Relaxed structures: amorphous SiO2/HfO2 with an oxide layer of 75% Ta and 25% Rb

Each slab has the added oxide between SiO2 below and HfO2 above. Learned potentials melted, quenched and relaxed it. DFT then relaxed only its middle, for up to 12 steps.

A slab (Hf24O112Rb2Si24Ta6), relaxed in r2SCAN:
168
Lattice="10.5 0 0 0 10.5 0 0 0 29" pbc="T T F"
O 1.002 2.716 5.009
O 2.278 7.878 5.031
O 2.104 0.169 5.072
O 9.487 4.816 5.126
O 1.642 5.239 5.138
O 3.65 2.209 5.274
O 10.461 9.365 5.333
Si 2.14 1.703 5.624
Si 0.465 4.179 5.551
Si 1.547 9.244 5.613
O 4.192 6.049 5.716
Si 2.596 6.413 5.736
O 9.032 7.354 5.717
O 7.857 9.764 5.68
O 6.905 5.936 5.774
O 5.622 3.816 5.873
O 6.033 1.217 6.046
Si 8.516 5.862 5.987
Si 9.152 8.893 6.145
Si 4.952 2.414 6.222
Si 5.515 5.344 6.389
Si 6.982 0.121 6.748
O 0.287 3.91 7.141
O 1.738 9.137 7.216
O 2.01 1.713 7.26
O 2.138 6.531 7.291
O 8.753 5.523 7.551
O 6.092 9.52 7.578
O 8.085 0.843 7.731
O 4.447 2.524 7.772
O 9.304 9.105 7.78
O 5.449 5.414 8.025
O 3.814 0.083 8.14
Si 2.284 7.912 8.113
Si 9.769 4.477 8.241
Si 3.244 1.565 8.302
O 3.886 8.082 8.362
Si 4.805 9.402 8.549
Si 8.851 10.315 8.765
O 9.021 3.342 9.121
O 0.158 5.351 9.282
O 1.423 7.84 9.449
Si 5.942 5.556 9.547
O 6.941 6.851 9.607
O 2.73 2.051 9.723
O 7.731 9.519 9.719
O 9.958 0.301 9.848
O 6.814 4.28 10.05
O 5.14 9.368 10.129
O 6.308 1.083 10.258
O 9.374 7.644 10.407
Si 7.809 7.936 10.399
Si 8.249 3.717 10.514
O 4.682 5.52 10.575
Si 0.471 7.742 10.726
Si 0.169 5.026 10.869
Si 6.408 10.003 10.943
O 0.854 3.602 11.033
Si 2.078 2.535 11.128
O 9.112 4.839 11.318
Si 0.15 0.111 11.356
O 8.084 2.463 11.511
O 0.736 9.107 11.525
O 1.321 1.169 11.625
O 0.799 6.371 11.569
O 6.991 8.521 11.645
Si 6.605 1.777 11.717
O 3.162 3.326 11.958
Ta 4.739 4.571 12.27
O 6.522 0.296 12.435
O 5.694 2.91 12.368
O 9.559 0.212 12.565
O 6.049 5.531 13.012
O 9.041 7.181 13.747
O 3.632 5.112 13.864
O 3.473 1.51 14.021
O 0.343 2.329 14.239
Ta 9.525 0.984 14.309
Rb 6.418 8.289 14.251
O 0.399 5.004 14.351
O 8.005 1.8 14.497
O 3.759 8.733 14.591
Ta 10.456 6.865 14.711
O 0.941 8.498 14.703
Rb 7.453 4.443 14.977
Si 0.604 3.634 15.169
Ta 3.463 1.612 15.726
Ta 3.504 5.195 15.68
O 2.115 3.522 15.789
Ta 2.53 8.694 15.796
O 9.765 0.05 15.963
O 2.216 6.612 15.968
O 4.902 0.403 16.142
O 4.939 6.372 16.091
O 2.131 0.105 16.218
O 4.564 3.412 16.157
O 10.015 3.533 16.378
O 9.702 6.806 16.436
O 3.76 8.64 17.608
Hf 0.134 10.493 17.716
O 1.216 8.649 17.842
O 3.613 5.128 17.883
O 3.823 1.688 18.027
O 1.22 1.76 18.003
O 6.341 1.777 18.039
O 6.238 5.148 18.029
Hf 4.983 6.924 18.045
O 6.308 8.619 17.971
Hf 5.149 10.471 18.028
Hf 4.936 3.434 18.214
Hf 10.404 3.273 18.297
O 0.748 5.205 18.282
Hf 10.38 7.122 18.262
O 9.309 1.348 18.584
O 9.31 9.06 18.571
O 8.713 3.693 19.28
O 8.733 6.714 19.321
Hf 7.631 1.825 19.507
Hf 2.374 5.199 19.529
Hf 7.615 8.572 19.486
Hf 2.529 8.72 19.487
Hf 2.508 1.635 19.57
Hf 7.44 5.203 19.587
O 3.604 6.951 19.597
O 3.791 10.332 19.641
O 3.582 3.48 19.761
O 1.197 10.413 19.926
O 6.717 10.435 19.886
O 1.095 3.374 20.043
O 6.29 3.437 20.031
O 6.283 6.957 19.99
O 1.106 7.056 20.013
O 2.288 1.696 21.663
O 7.535 1.692 21.651
O 2.291 5.194 21.67
O 7.538 5.199 21.654
O 2.288 8.689 21.663
O 7.536 8.691 21.658
O 5.008 1.685 21.851
O 10.264 1.695 21.853
O 5.013 5.188 21.86
O 10.265 5.191 21.857
O 5.012 8.685 21.858
O 10.263 8.693 21.851
Hf 6.125 3.437 22.135
Hf 0.882 6.942 22.148
Hf 6.13 6.938 22.145
Hf 0.879 10.442 22.143
Hf 6.126 10.437 22.14
Hf 0.881 3.443 22.152
Hf 3.544 1.684 23.248
Hf 8.791 1.692 23.237
Hf 8.791 5.191 23.24
Hf 3.544 8.684 23.248
Hf 8.794 8.692 23.24
Hf 3.547 5.185 23.253
O 2.252 3.437 23.627
O 7.5 3.444 23.603
O 2.252 6.944 23.625
O 7.501 6.943 23.619
O 2.252 10.441 23.614
O 7.5 10.448 23.609
O 4.696 3.432 23.67
O 9.939 3.441 23.672
O 4.696 6.934 23.675
O 9.941 6.944 23.666
O 4.695 10.434 23.673
O 9.941 10.442 23.666

A slab (Hf24O112Rb2Si24Ta6), relaxed in r2SCAN:
168
Lattice="10.5 0 0 0 10.5 0 0 0 30" pbc="T T F"
O 3.56 4.599 5.481
O 1.228 3.155 5.684
O 6.222 5.467 5.736
O 5.62 2.829 5.808
O 1.014 5.761 5.834
O 0.452 0.403 6.079
Si 5.069 4.354 6.128
Si 2.032 4.522 6.133
O 8.871 6.285 6.149
O 6.392 0.08 6.192
O 6.923 8.059 6.257
O 0.21 8.219 6.339
Si 7.275 6.494 6.49
Si 0.953 1.858 6.645
Si 10.4 6.647 6.636
Si 6.131 1.59 6.76
Si 10.399 9.663 7.012
Si 7.186 9.444 7.071
O 8.786 9.761 7.182
O 2.431 1.623 7.255
O 7.603 1.926 7.319
O 10.278 2.245 7.699
O 4.848 4.446 7.735
O 2.263 4.556 7.745
O 5.017 1.381 7.913
O 8.531 4.134 8.075
O 7.056 6.276 8.082
Si 8.781 2.547 8.207
O 0.083 6.417 8.246
Si 3.51 1.493 8.447
O 0.661 9.747 8.457
O 6.623 9.384 8.607
Si 3.548 4.322 8.704
Si 7.683 5.137 9.013
O 3.064 0.186 9.256
O 3.448 2.837 9.351
O 8.599 2.061 9.762
Si 10.191 6.539 9.804
Si 1.581 10.051 9.786
O 6.572 4.446 9.928
O 3.655 5.347 9.956
O 8.71 5.944 9.965
O 10.314 8.074 10.248
Si 6.768 9.552 10.178
O 6.493 0.608 10.516
O 0.267 0.19 10.579
O 0.691 5.699 10.749
O 8.27 9.302 10.672
O 5.724 8.606 10.914
Si 7.734 1.534 11.045
O 2.153 9.128 11.039
Si 9.812 9.412 11.065
Si 6.586 4.229 11.54
Si 3.881 5.38 11.582
O 6.893 2.679 11.783
O 5.038 4.33 12.006
O 4.41 6.801 12.117
O 8.544 0.796 12.232
Rb 4.314 1.506 12.236
O 7.735 5.088 12.22
O 2.531 4.872 12.329
Si 1.113 5.706 12.325
Si 5.401 8.049 12.399
Si 1.476 8.767 12.528
O 10.378 9.13 12.559
O 1.593 7.19 12.795
O 6.801 7.743 13.14
O 4.617 9.189 13.219
O 10.458 5.116 13.254
O 2.168 9.639 13.709
O 8.796 2.877 13.769
Ta 8.587 4.724 13.945
Ta 8.284 1.055 14.211
O 6.388 0.798 14.317
Si 3.639 9.617 14.46
O 6.795 4.803 14.56
Si 7.51 7.878 14.616
O 8.718 6.729 14.692
O 8.245 9.325 14.789
O 9.979 0.606 14.923
O 4.017 0.59 14.979
Rb 1.651 2.326 15.438
O 3.691 8.528 15.64
O 6.355 7.445 15.681
O 7.712 1.907 15.941
O 9.226 4.529 15.864
O 3.784 5.808 15.851
O 0.668 7.735 15.857
Ta 5.646 1.275 16.145
O 5.127 3.077 16.09
Hf 5.635 5.075 16.123
Hf 10.014 9.545 16.178
O 1.116 5.315 16.544
Ta 9.842 6.343 16.473
Hf 2.503 6.981 16.67
O 6.435 10.06 16.933
O 8.94 7.895 17.083
Hf 5.313 8.404 17.199
O 1.042 10.428 17.202
Hf 8.283 3.192 17.417
O 7.138 4.699 17.353
O 4.231 0.735 17.511
O 9.098 0.11 17.734
O 5.485 6.431 17.866
O 6.622 1.802 18.145
O 10.262 3.075 18.056
O 3.488 8.143 18.071
O 2.474 2.977 18.299
O 9.9 5.788 18.334
Ta 1.305 4.442 18.378
O 2.401 5.995 18.593
O 0.697 8.181 18.735
Hf 7.463 10.228 18.851
Hf 3.109 1.123 18.987
O 6.298 8.528 19.033
Hf 0.287 10.121 19.015
O 8.126 3.432 19.534
Ta 5.951 6.371 19.677
O 2.333 9.874 19.708
O 5.654 4.528 19.762
Hf 9.621 7.27 19.833
O 9.032 9.195 19.777
Hf 2.485 7.773 19.88
Hf 6.25 2.621 20.01
Hf 9.911 2.881 20.158
O 0.772 4.24 20.179
O 0.567 1.232 20.259
O 4.526 1.474 20.29
O 7.634 1.04 20.445
O 7.781 6.437 20.379
O 4.297 6.801 20.475
O 0.856 6.74 20.628
O 2.574 2.515 22.148
O 6.077 2.519 22.145
O 9.568 2.522 22.149
O 2.59 7.765 22.141
O 6.084 7.768 22.141
O 9.576 7.769 22.148
O 2.583 5.237 22.341
O 6.083 5.24 22.343
O 2.579 10.489 22.337
O 6.083 10.493 22.336
O 9.581 10.492 22.339
O 9.583 5.243 22.351
Hf 0.83 1.105 22.63
Hf 4.331 1.107 22.626
Hf 7.831 1.111 22.628
Hf 0.835 6.353 22.631
Hf 4.334 6.356 22.627
Hf 7.831 6.359 22.633
Hf 2.58 3.769 23.733
Hf 6.079 3.769 23.733
Hf 9.578 3.77 23.738
Hf 2.585 9.018 23.726
Hf 6.084 9.021 23.725
Hf 9.582 9.022 23.731
O 0.825 2.473 24.104
O 4.33 2.476 24.1
O 7.824 2.477 24.106
O 0.84 7.724 24.098
O 4.338 7.726 24.099
O 7.828 7.728 24.105
O 0.835 4.915 24.163
O 4.329 4.919 24.159
O 7.829 4.92 24.163
O 0.832 10.165 24.156
O 4.332 10.168 24.151
O 7.834 10.171 24.153

A slab (Hf24O112Rb2Si24Ta6), relaxed in r2SCAN:
168
Lattice="10.5 0 0 0 10.5 0 0 0 30" pbc="T T F"
O 8.038 7.598 5.409
O 9.515 9.741 5.432
O 1.297 8.131 5.495
O 1.614 5.299 5.612
O 1.598 0.231 5.659
O 8.597 4.931 5.795
O 2.584 2.646 5.909
O 6.602 9.758 5.888
Si 8.099 9.102 6.039
Si 0.568 9.525 5.992
Si 1.216 6.733 6.336
O 4.185 0.449 6.37
O 0.085 3.268 6.407
Si 1.607 3.85 6.417
Si 8.619 6.443 6.373
Si 2.69 1.112 6.492
O 10.165 6.702 6.775
Si 9.147 3.828 6.871
O 7.977 2.748 7.037
Si 5.559 10.349 7.028
O 0.426 9.484 7.619
O 7.773 6.522 7.746
O 2.138 6.81 7.671
O 8.351 9.051 7.651
O 6.371 1.012 7.775
O 2.039 4.202 7.935
O 2.243 1.185 8.061
O 9.152 0.88 8.236
Si 7.746 1.691 8.232
O 5.19 9.317 8.26
O 9.245 4.48 8.379
Si 9.56 9.828 8.406
Si 2.451 5.575 8.683
Si 8.066 5.465 8.927
O 4.051 5.562 8.929
O 6.657 4.666 9.006
Si 2.563 0.775 9.598
O 7.433 2.223 9.725
O 4.167 0.575 9.806
Si 5.262 4.949 9.81
Si 4.952 9.643 9.824
O 1.924 9.781 9.797
O 9.598 9.363 9.932
O 1.713 5.552 10.099
O 5.039 3.453 10.409
O 8.251 6.09 10.377
O 4.021 8.467 10.498
O 6.228 9.724 10.796
O 2.012 1.627 10.896
Si 6.453 2.761 10.905
Si 2.565 8.951 11.034
O 5.755 5.901 11.095
Si 1.348 6.141 11.542
O 1.669 7.727 11.501
Si 9.486 9.757 11.5
Si 7.295 5.514 11.572
O 7.31 3.908 11.724
O 8.318 0.31 11.78
O 10.278 5.965 11.81
O 6.073 1.598 11.93
O 0.3 10.489 11.986
Si 6.742 0.129 12.082
Si 1.687 0.737 12.268
O 9.194 8.39 12.3
O 2.79 10.007 12.261
O 2.122 5.509 12.802
Si 9.421 6.895 12.822
O 7.903 6.212 12.91
Rb 5.048 7.695 13.296
O 6.466 9.998 13.501
O 1.601 1.448 13.709
O 10.29 6.894 14.185
Ta 2.138 6.153 14.649
O 2.35 7.953 14.757
O 3.875 5.69 15.009
O 0.246 9.963 14.95
Si 1.152 0.763 15.168
O 5.218 1.179 15.536
O 8.099 8.771 15.524
Hf 6.622 10.184 15.574
Hf 9.918 8.235 15.723
O 4.766 9.081 15.69
O 2.563 0.413 15.96
Rb 7.686 4.44 16.048
O 0.319 1.817 16.096
O 8.06 1.078 16.244
O 3.503 3.483 16.225
O 1.59 5.545 16.354
Ta 3.124 8.901 16.525
Ta 4.06 1.846 16.827
O 9.619 6.541 16.795
Ta 3.766 5.274 17.073
O 1.095 8.479 17.057
O 3.526 7.147 17.207
Ta 9.441 1.52 17.434
O 6.38 9.741 17.569
O 5.603 2.484 17.728
O 5.527 5.431 17.67
O 9.246 3.179 18.109
Hf 0.533 6.386 18.113
O 3.155 9.616 18.251
O 3.232 1.599 18.573
O 2.854 4.744 18.649
O 0.062 0.487 18.654
O 10.075 8.071 18.86
O 8.038 0.765 19.017
O 7.603 7.628 19.078
Hf 1.175 9.309 19.133
O 1.955 7.414 19.332
Ta 6.561 9.349 19.333
O 7.246 4.176 19.381
Hf 6.486 2.24 19.47
Hf 6.396 6.008 19.462
O 5.2 8.08 19.705
O 10.058 5.663 19.781
O 5.532 0.334 20.041
Hf 3.604 0.918 20.407
O 4.853 2.729 20.496
Hf 9.027 4.045 20.496
O 4.773 5.726 20.521
Hf 9.091 7.682 20.535
Hf 9.358 0.733 20.638
O 10.223 2.498 20.645
Hf 3.356 4.139 20.557
Hf 3.458 7.454 20.586
O 10.405 9.462 20.841
O 2.666 9.516 20.862
O 7.795 9.381 20.963
O 7.752 2.324 21.103
O 2.399 2.413 21.08
O 7.789 6.004 21.076
O 2.356 5.816 21.171
O 3.654 0.667 22.701
O 8.904 0.667 22.705
O 3.651 4.167 22.703
O 8.903 4.167 22.706
O 3.654 7.667 22.699
O 8.905 7.666 22.705
O 1.125 0.667 22.893
O 6.376 0.667 22.897
O 1.124 4.168 22.897
O 6.374 4.165 22.896
O 1.125 7.667 22.896
O 6.378 7.666 22.896
Hf 2.24 2.418 23.184
Hf 7.491 2.417 23.189
Hf 2.239 5.918 23.183
Hf 7.49 5.915 23.187
Hf 2.241 9.417 23.182
Hf 7.492 9.416 23.186
Hf 4.904 0.665 24.287
Hf 10.156 0.665 24.288
Hf 4.903 4.164 24.287
Hf 10.154 4.166 24.291
Hf 4.904 7.665 24.284
Hf 10.155 7.666 24.289
O 0.802 2.415 24.71
O 3.608 2.418 24.659
O 6.05 2.416 24.714
O 8.86 2.419 24.664
O 0.801 5.917 24.712
O 3.607 5.921 24.658
O 6.049 5.914 24.709
O 8.858 5.918 24.663
O 0.802 9.417 24.709
O 3.609 9.42 24.656
O 6.051 9.415 24.709
O 8.86 9.419 24.662

A slab (Hf24O112Rb2Si24Ta6), relaxed in r2SCAN:
168
Lattice="10.5 0 0 0 10.5 0 0 0 30" pbc="T T F"
O 6.117 7.909 5.415
O 3.55 8.438 5.354
O 0.806 8.001 5.548
O 8.722 7.001 5.586
O 2.307 5.9 5.795
O 5.354 0.035 6.013
Si 2.321 7.546 5.976
Si 4.986 8.916 6.04
O 6.654 5.325 6.056
Si 7.18 6.887 6.146
O 6.625 2.439 6.418
Si 10.06 7.42 6.452
Si 6.469 0.862 6.938
O 7.717 10.283 6.882
O 0.992 3.598 6.989
Si 6.401 3.985 6.999
Si 1.484 5.181 7.043
O 0.138 6.085 7.213
O 9.618 8.591 7.504
O 4.889 4.062 7.568
O 7.299 7.582 7.632
O 2.421 7.739 7.591
O 4.834 8.659 7.647
Si 8.091 9.01 7.869
O 7.447 4.266 8.198
Si 1.266 2.675 8.324
O 2.571 5.163 8.269
O 0.709 1.144 8.436
Si 3.432 8.661 8.441
O 2.777 10.134 8.434
O 2.889 2.609 8.515
O 6.251 1.048 8.563
Si 3.678 4.028 8.635
Si 1.534 0.094 9.415
O 7.737 9.491 9.359
O 0.836 3.569 9.624
Si 7.651 4.721 9.74
O 0.655 9.25 9.764
Si 6.767 0.203 9.864
O 9.22 4.826 9.891
O 3.496 7.927 9.861
O 4.419 4.385 10.013
O 0.734 6.38 10.023
O 7.181 6.242 10.131
Si 0.219 4.861 10.38
Si 0.399 7.875 10.628
O 5.501 10.104 10.715
O 2.011 0.869 10.778
O 7.701 1.116 10.802
O 7.104 3.648 10.825
O 9.344 7.798 11.069
Si 7.894 7.1 11.334
Si 3.059 7.473 11.343
Si 3.94 4.543 11.547
O 3.026 5.888 11.632
Si 7.529 2.4 11.784
O 3.047 3.236 11.809
O 1.578 8.013 11.772
O 6.84 8.213 11.809
O 0.304 4.568 11.97
Si 5.512 9.098 12.009
Si 2.381 1.779 12.113
O 4.203 8.159 12.241
O 8.948 2.694 12.508
O 5.164 4.819 12.544
O 8.046 6.066 12.578
O 6.341 2.03 12.811
O 0.982 2.157 12.878
O 3.482 1.008 13.01
Si 10.366 3.352 12.962
O 5.611 9.84 13.425
Ta 6.593 5.473 13.665
Ta 5.095 1.331 14.126
O 10.261 3.955 14.458
O 7.369 4.254 14.617
O 5.989 7 14.602
O 4.938 3.19 14.741
Rb 3.039 6.85 14.875
O 6.287 0.537 15.369
Hf 6.143 8.93 15.37
O 8.211 8.652 15.483
O 3.763 1.335 15.734
Si 10.231 4.814 15.853
O 9.029 5.942 15.927
O 4.294 9.072 16.11
Rb 8.968 1.429 16.216
O 1.104 5.605 16.187
Ta 4.591 3.056 16.611
Ta 8.489 7.47 16.895
O 10.192 3.829 17.143
O 3.106 3.974 17.123
O 5.971 4.234 17.085
O 1.398 0.634 17.203
O 6.589 8.025 17.241
Hf 3.556 0.012 17.262
O 5.344 1.547 17.71
O 9.871 8.333 17.727
Hf 1.332 4.73 18.085
O 7.784 6.377 18.727
O 2.446 9.334 18.717
O 2.422 6.469 18.763
O 5.03 9.806 18.808
O 3.2 1.218 18.933
O 10.499 6.084 18.946
Ta 1.145 1.012 18.983
O 7.282 2.646 19.044
Hf 6.368 4.619 18.983
O 7.503 9.957 19.005
O 1.587 3.001 19.191
Hf 0.885 7.956 19.194
Ta 6.262 0.958 19.335
O 9.877 1.735 19.303
O 5.197 6.231 19.313
Hf 6.172 8.038 19.275
O 4.806 3.633 19.666
O 0.166 9.939 19.699
Hf 3.261 2.758 20.432
Hf 9.056 6.071 20.422
Hf 3.489 6.415 20.445
Hf 3.558 9.855 20.404
Hf 8.773 2.844 20.487
Hf 8.853 9.643 20.518
O 4.98 1.006 20.719
O 9.974 4.351 20.721
O 9.952 7.872 20.685
O 4.687 8.184 20.686
O 7.433 4.596 20.82
O 2.179 8.012 20.922
O 7.457 8.076 20.866
O 2.091 0.926 20.975
O 7.685 0.976 20.961
O 2.562 4.631 20.955
O 3.4 2.778 22.592
O 8.649 2.776 22.59
O 3.401 6.267 22.59
O 8.649 6.272 22.59
O 3.403 9.768 22.586
O 8.655 9.77 22.59
O 0.87 2.771 22.781
O 6.121 2.772 22.784
O 0.871 6.27 22.781
O 6.122 6.27 22.787
O 0.875 9.771 22.789
O 6.126 9.769 22.779
Hf 1.987 1.022 23.071
Hf 7.239 1.022 23.067
Hf 1.99 4.522 23.073
Hf 7.239 4.521 23.073
Hf 1.99 8.02 23.068
Hf 7.242 8.02 23.072
Hf 4.652 2.771 24.177
Hf 9.901 2.771 24.175
Hf 4.652 6.269 24.178
Hf 9.903 6.27 24.176
Hf 4.655 9.768 24.17
Hf 9.902 9.77 24.177
O 3.356 1.023 24.542
O 8.603 1.024 24.543
O 8.607 4.528 24.548
O 3.359 8.021 24.541
O 8.61 8.023 24.547
O 0.546 1.022 24.6
O 5.797 1.018 24.592
O 0.55 4.518 24.599
O 3.357 4.528 24.551
O 5.801 4.517 24.602
O 0.552 8.018 24.598
O 5.802 8.022 24.599

A slab (Hf24O112Rb2Si24Ta6), relaxed in r2SCAN:
168
Lattice="10.5 0 0 0 10.5 0 0 0 30" pbc="T T F"
O 10.174 3.996 5.34
O 0.719 6.55 5.407
O 10.313 9.225 5.5
O 7.575 3.194 5.641
O 9.475 1.37 5.731
O 2.319 4.42 5.718
O 6.128 1.006 5.817
Si 9.132 2.937 6.048
O 4.923 3.544 5.992
Si 0.816 5 5.972
Si 0.765 8.012 6.111
O 2.261 8.677 6.171
Si 6.217 2.586 6.319
O 4.152 6.164 6.26
Si 10.264 0.127 6.384
O 5.412 8.695 6.394
Si 3.755 4.588 6.491
O 3.888 0.28 6.571
O 1.303 0.606 6.6
Si 5.433 10.312 6.712
Si 2.505 10.096 6.973
Si 4.936 7.294 7.137
O 0.504 5.069 7.57
O 6.242 6.45 7.584
O 9.269 3.171 7.652
O 0.287 7.834 7.655
O 9.679 10.195 7.847
O 6.409 2.52 7.944
O 8.171 8.088 8.005
O 3.454 4.271 8.055
O 6.099 10.469 8.195
Si 9.75 4.507 8.437
O 4.032 7.667 8.441
Si 9.619 8.668 8.405
O 8.523 5.543 8.563
Si 7.463 6.754 8.577
O 2.544 9.824 8.565
Si 6.594 1.3 9.005
O 8.177 1.421 9.534
Si 3.42 4.425 9.702
O 6.364 7.027 9.906
Si 4.691 7.241 9.88
O 10.169 4.546 9.973
O 9.684 8.321 9.968
Si 2.88 9.49 10.14
O 3.756 5.949 10.206
O 2.041 3.77 10.28
O 5.812 1.215 10.389
O 4.617 3.691 10.535
O 4.154 8.557 10.662
O 10.211 0.153 10.771
O 1.582 8.796 10.826
O 3.168 0.39 10.869
Si 9.102 1.303 10.893
Si 0.597 3.818 11.07
Si 0.029 9.116 11.094
O 10.096 2.528 11.326
Si 6.369 1.217 11.922
O 7.958 0.905 12.023
Si 4.687 3.383 12.13
Si 3.641 0.706 12.386
O 6.186 2.76 12.399
O 3.527 2.314 12.471
O 0.835 4.614 12.454
O 9.963 8.714 12.521
O 5.234 0.317 12.674
O 4.63 4.544 13.243
O 2.605 10.487 13.367
Rb 7.477 5.269 13.504
O 9.937 6.637 14.036
Si 10.16 8.261 14.066
Ta 0.513 5.078 14.35
O 1.244 8.438 14.4
O 9.777 3.884 14.62
Si 2.281 9.65 14.713
O 9.115 9.049 14.986
O 4.212 2.304 15.144
O 2.427 4.628 15.067
O 3.708 8.971 15.115
Ta 4.477 4.149 15.184
O 4.981 6.155 15.293
O 1.594 0.066 15.824
O 6.13 3.666 15.998
Ta 4.745 7.771 16.131
O 0.553 5.608 16.341
O 6.911 0.589 16.498
O 6.404 8.387 16.535
Hf 5.447 1.8 16.735
Hf 8.213 9.484 16.721
O 1.252 2.874 16.963
Ta 1.909 4.556 17.06
O 3.849 4.185 17.174
O 3.782 0.775 17.412
Rb 8.755 3.92 17.369
O 9.028 7.748 17.469
O 9.713 0.026 17.645
Hf 1.637 0.922 17.579
O 3.693 7.42 17.6
O 5.376 2.294 18.814
O 2.2 5.115 18.92
O 0.305 1.69 19.041
O 2.203 9.968 19.011
O 7.687 6.019 19.145
O 7.783 9.379 19.083
O 8.115 1.887 19.19
O 2.752 2.253 19.253
Ta 8.928 7.48 19.286
O 4.955 9.26 19.332
Hf 4.063 3.914 19.402
O 4.933 5.745 19.364
Ta 9.337 0.465 19.535
Hf 4.072 0.59 19.495
Hf 4.051 7.5 19.606
O 10.437 6.481 19.752
O 10.139 9.043 19.913
Hf 6.861 2.313 20.7
Hf 1.335 2.269 20.761
O 5.482 3.846 20.828
Hf 1.265 5.46 20.758
Hf 6.599 5.655 20.759
Hf 6.579 9.306 20.754
Hf 1.365 9.449 20.775
O 5.572 0.652 20.884
O 0.214 3.872 20.865
O 2.485 7.55 20.932
O 5.49 7.512 21.044
O 0.171 0.593 21.146
O 8.07 0.406 21.212
O 2.815 0.497 21.22
O 2.837 4.027 21.164
O 7.911 4.037 21.24
O 8.025 7.612 21.163
O 1.632 2.271 22.853
O 6.883 2.273 22.858
O 1.624 5.757 22.856
O 6.873 5.757 22.858
O 1.631 9.261 22.855
O 6.883 9.261 22.856
O 9.406 2.263 23.048
O 9.407 9.257 23.044
O 4.157 2.266 23.05
O 4.149 5.765 23.057
O 9.4 5.759 23.052
O 4.153 9.262 23.052
Hf 3.042 0.515 23.34
Hf 8.293 0.509 23.338
Hf 3.036 4.013 23.343
Hf 8.283 4.009 23.344
Hf 3.036 7.512 23.343
Hf 8.288 7.508 23.34
Hf 0.374 2.262 24.436
Hf 5.625 2.265 24.44
Hf 0.369 5.757 24.44
Hf 5.62 5.762 24.444
Hf 0.373 9.258 24.436
Hf 5.623 9.262 24.438
O 1.664 0.514 24.804
O 6.916 0.514 24.805
O 1.66 4.011 24.814
O 6.91 4.013 24.819
O 1.661 7.51 24.811
O 6.913 7.51 24.809
O 4.476 0.513 24.866
O 9.726 0.508 24.863
O 4.469 4.013 24.872
O 9.719 4.009 24.87
O 4.472 7.517 24.873
O 9.722 7.511 24.868
